Relaxed surfaces of Ta5C3N3 (Cmcm)

Miller indices refer to the conventional cell with roughly a = 9.4 Å, b = 5.4 Å, c = 20.2 Å. A slab's termination, or an adsorbate's site, needn't be the most stable one. Unless it was free, the lattice is the bulk crystal's, which may come from another functional.

A (001) slab (12 C, 12 N and 20 Ta atoms), relaxed in r2SCAN with the first 22 atoms held:
44
Lattice="5.3991 0 0 2.6995 4.6829 0 0 0 33.856" pbc="T T F"
Ta 0 0 12.526
Ta 2.7 1.602 12.526
Ta 5.399 3.081 12.526
C 3.601 0 13.82
C 0.904 1.565 13.82
C 3.603 3.118 13.82
Ta 1.719 0 15.08
Ta 4.581 1.653 15.157
Ta 1.881 3.03 15.157
N 2.772 1.442 16.245
N 5.471 3.241 16.245
N 5.239 0 16.254
Ta 3.584 0 17.602
N 5.239 0 18.95
N 2.772 1.442 18.959
N 5.471 3.241 18.959
Ta 4.581 1.653 20.047
Ta 1.881 3.03 20.047
Ta 1.719 0 20.124
C 3.601 0 21.384
C 0.904 1.565 21.384
C 3.603 3.118 21.384
Ta 1.8 0 7.86
N 0.026 0 8.692
N 2.682 1.536 8.691
N 5.382 3.146 8.691
Ta 3.74 0 9.929
Ta 6.215 1.69 9.904
Ta 3.515 2.993 9.904
C 1.805 0 11.219
C 4.494 1.557 11.251
C 7.194 3.126 11.251
Ta 0.015 0 22.626
Ta 2.69 1.591 22.627
Ta 5.39 3.092 22.627
C 1.799 0 23.963
C 4.502 1.562 23.967
C 1.803 3.121 23.967
Ta 3.604 0 25.335
Ta 0.904 1.561 25.381
Ta 3.603 3.122 25.381
N 0.003 0 26.255
N 2.703 1.559 26.255
N 5.402 3.124 26.255

A (001) slab (24 C, 24 N and 40 Ta atoms), relaxed in r2SCAN:
88
Lattice="5.4053 0 0 0.0124 9.3551 0 0 0 35.204" pbc="T T F"
Ta 3.606 3.115 7.887
N 2.715 1.576 8.71
N 5.398 3.117 8.68
N 2.722 4.658 8.705
N 0.002 0.016 8.931
N 5.412 6.222 8.933
N 2.721 7.8 8.928
Ta 1.817 0.049 9.782
Ta 1.835 6.189 9.827
Ta 4.535 7.803 9.761
Ta 1.621 3.128 9.925
Ta 4.514 1.55 10.031
Ta 4.528 4.714 9.989
C 0.919 1.533 11.249
C 3.598 6.252 11.232
C 0.91 7.795 11.211
C 3.602 9.344 11.229
C 3.595 3.123 11.261
C 0.921 4.705 11.253
Ta 5.391 6.225 12.535
Ta 2.738 7.815 12.532
Ta 0.024 9.343 12.54
Ta 2.689 1.575 12.562
Ta 0.054 3.132 12.572
Ta 2.719 4.65 12.566
C 4.505 1.556 13.823
C 1.802 3.111 13.844
C 4.507 4.681 13.829
C 1.811 6.245 13.816
C 4.524 7.798 13.803
C 1.825 9.346 13.815
Ta 1.016 1.537 15.138
Ta 3.537 3.221 15.124
Ta 0.845 4.572 15.137
Ta 3.73 6.255 15.136
Ta 0.865 7.866 15.097
Ta 3.58 9.245 15.131
N 2.851 1.559 16.247
N 5.34 2.991 16.246
N 5.332 0.129 16.253
N 2.637 4.809 16.253
N 0.152 6.228 16.255
N 2.642 7.675 16.254
Ta 4.506 1.562 17.609
Ta 1.81 6.239 17.595
N 2.849 1.551 18.949
N 5.338 2.997 18.95
N 5.334 0.132 18.951
N 2.636 4.806 18.951
N 0.155 6.237 18.957
N 2.644 7.669 18.958
Ta 1.021 1.578 20.068
Ta 3.561 3.189 20.107
Ta 0.871 4.567 20.073
Ta 3.724 6.215 20.066
Ta 0.84 7.899 20.08
Ta 3.554 9.249 20.067
C 1.798 0.003 21.375
C 4.508 1.568 21.388
C 1.815 3.121 21.401
C 4.522 4.669 21.389
C 1.808 6.233 21.381
C 4.511 7.788 21.36
Ta 5.397 6.252 22.642
Ta 2.763 7.809 22.632
Ta 0.022 9.327 22.638
Ta 2.682 1.547 22.669
Ta 0.029 3.137 22.672
Ta 2.721 4.665 22.664
C 0.898 7.801 23.943
C 3.618 0.027 23.951
C 0.889 1.574 23.972
C 3.607 3.118 23.993
C 0.893 4.666 23.975
C 3.628 6.21 23.955
Ta 1.819 0.036 25.215
Ta 1.818 6.227 25.172
Ta 4.33 7.805 25.279
Ta 4.532 1.511 25.377
Ta 1.826 3.125 25.443
Ta 4.525 4.727 25.422
N 2.704 1.544 26.271
N 0.012 3.123 26.276
N 2.711 4.694 26.273
N 0.019 6.254 26.494
N 2.701 7.795 26.524
N 0.025 9.335 26.499
Ta 0.91 7.793 27.317

A (001) slab with C3N3Ta4 beyond the crystal's formula (18 C, 18 N and 29 Ta atoms), relaxed in r2SCAN:
65
Lattice="5.3999 0 0 2.6999 4.6812 0 0 0 42.6522" pbc="T T F"
N 5.372 0 7.594
N 2.672 1.56 7.594
N 5.372 3.121 7.594
Ta 3.572 0 8.513
Ta 6.271 1.561 8.468
Ta 3.572 3.121 8.468
C 1.77 0 9.883
C 4.473 1.562 9.883
C 7.173 3.119 9.883
Ta 5.399 0 11.225
Ta 2.658 1.585 11.225
Ta 5.358 3.096 11.225
C 3.571 0 12.468
C 6.271 1.56 12.468
C 3.571 3.121 12.468
Ta 1.649 0 13.758
Ta 4.534 1.67 13.76
Ta 1.834 3.012 13.76
N 5.228 0 14.903
N 2.741 1.437 14.907
N 5.441 3.245 14.907
Ta 3.577 0 16.197
N 5.232 0 17.601
N 2.779 1.441 17.616
N 5.479 3.24 17.616
Ta 4.582 1.641 18.691
Ta 1.882 3.04 18.691
Ta 1.743 0 18.785
C 3.603 0 20.033
C 0.905 1.567 20.027
C 3.605 3.114 20.027
Ta 0 0 21.326
Ta 2.7 1.606 21.326
Ta 5.4 3.075 21.326
C 1.797 0 22.619
C 4.495 1.567 22.625
C 7.195 3.114 22.625
Ta 3.657 0 23.868
Ta 6.218 1.641 23.961
Ta 3.518 3.04 23.961
N 2.621 1.441 25.037
N 5.321 3.24 25.037
N 0.168 0 25.052
Ta 1.823 0 26.455
N 0.172 0 27.749
N 2.658 1.437 27.745
N 5.358 3.245 27.745
Ta 3.751 0 28.894
Ta 6.266 1.67 28.893
Ta 3.566 3.012 28.893
C 1.829 0 30.184
C 4.529 1.56 30.185
C 1.829 3.121 30.185
Ta 0.001 0 31.427
Ta 2.742 1.585 31.427
Ta 5.442 3.096 31.427
C 3.63 0 32.769
C 0.927 1.562 32.769
C 3.627 3.119 32.769
Ta 1.828 0 34.139
Ta 4.528 1.561 34.185
Ta 1.828 3.121 34.185
N 0.028 0 35.059
N 2.727 1.56 35.059
N 5.427 3.121 35.059

A (001) slab with CN3Ta3 beyond the crystal's formula (34 C, 36 N and 58 Ta atoms), relaxed in r2SCAN:
128
Lattice="5.404 0 0 0.0083 9.3553 0 0 0 42.6522" pbc="T T F"
N 5.401 0.05 7.642
N 2.786 1.557 7.611
N 5.402 3.061 7.65
N 2.7 4.687 7.575
N 0.03 6.23 7.594
N 2.707 7.776 7.571
Ta 1.036 1.548 8.466
Ta 3.576 3.205 8.501
Ta 0.888 4.646 8.48
Ta 3.646 6.231 8.508
Ta 0.892 7.814 8.511
Ta 3.583 9.256 8.476
C 1.823 0.007 9.866
C 1.821 3.113 9.875
C 4.513 4.666 9.877
C 1.812 6.234 9.896
C 4.518 7.803 9.87
Ta 0.064 3.176 11.241
Ta 2.708 4.678 11.197
Ta 5.38 6.222 11.184
Ta 2.757 7.819 11.203
Ta 0.066 9.293 11.246
Ta 2.629 1.542 11.257
C 3.606 0.012 12.466
C 0.912 1.562 12.465
C 3.614 3.12 12.469
C 0.902 4.678 12.464
C 3.616 6.241 12.466
C 0.903 7.804 12.467
Ta 4.576 1.492 13.713
Ta 1.824 6.187 13.703
Ta 1.861 0.126 13.801
Ta 1.72 3.133 13.781
Ta 4.532 4.776 13.78
Ta 4.378 7.818 13.792
N 2.784 1.683 14.896
N 5.276 3.13 14.886
N 2.784 4.556 14.895
N 0.066 6.357 14.896
N 2.575 7.799 14.9
N 0.095 9.219 14.9
Ta 0.911 7.782 16.237
Ta 3.619 3.114 16.263
N 2.773 1.688 17.606
N 5.263 3.123 17.604
N 2.787 4.538 17.593
N 0.073 6.361 17.61
N 2.567 7.8 17.61
N 0.089 9.216 17.597
Ta 1.84 0.112 18.7
Ta 1.686 3.141 18.7
Ta 4.547 4.794 18.701
Ta 4.393 7.819 18.698
Ta 4.545 1.487 18.769
Ta 1.848 6.167 18.766
C 3.598 0.001 20.035
C 0.904 1.564 20.033
C 3.605 3.119 20.03
C 0.9 4.68 20.034
C 3.609 6.242 20.036
C 0.908 7.797 20.032
Ta 0 0.001 21.324
Ta 2.67 1.542 21.326
Ta 0.036 3.136 21.326
Ta 2.706 4.676 21.328
Ta 5.376 6.217 21.326
Ta 2.743 7.816 21.326
C 4.506 1.558 22.623
C 1.802 3.114 22.619
C 4.512 4.677 22.618
C 1.807 6.236 22.621
C 4.509 7.79 22.617
C 1.815 9.353 22.618
Ta 3.565 3.19 23.884
Ta 0.866 7.866 23.886
Ta 1.021 1.537 23.952
Ta 0.866 4.566 23.952
Ta 3.725 6.214 23.954
Ta 3.571 9.239 23.951
N 2.847 1.555 25.049
N 5.337 2.989 25.046
N 0.148 6.233 25.042
N 2.642 7.672 25.043
N 5.323 0.14 25.059
N 2.626 4.817 25.055
Ta 4.491 1.564 26.389
Ta 1.804 6.251 26.415
N 5.327 0.122 27.758
N 2.834 1.547 27.766
N 5.326 2.994 27.757
N 2.62 4.814 27.753
N 0.139 6.234 27.752
N 2.648 7.676 27.756
Ta 0.986 1.545 28.871
Ta 3.535 3.186 28.939
Ta 0.845 4.551 28.851
Ta 3.74 6.215 28.861
Ta 0.89 7.846 28.95
Ta 3.586 9.256 28.872
C 1.804 0 30.188
C 4.497 1.558 30.184
C 1.794 3.115 30.187
C 4.504 4.665 30.187
C 1.811 6.229 30.186
C 4.503 7.792 30.186
Ta 2.643 1.502 31.411
Ta 0.077 3.135 31.395
Ta 2.648 4.74 31.406
Ta 5.362 6.214 31.449
Ta 5.403 0 31.455
Ta 2.739 7.811 31.468
C 3.597 0.012 32.776
C 0.885 1.565 32.778
C 0.883 4.67 32.786
C 3.6 6.229 32.782
C 0.903 7.799 32.757
Ta 1.823 6.219 34.141
Ta 4.472 7.801 34.144
Ta 1.818 0.031 34.172
Ta 4.534 1.473 34.152
Ta 1.671 3.13 34.186
Ta 4.535 4.777 34.176
N 2.709 1.617 35.002
N 5.324 3.121 35.041
N 2.709 4.627 35.01
N 0.007 6.256 35.081
N 2.685 7.802 35.058
N 0.014 9.346 35.077
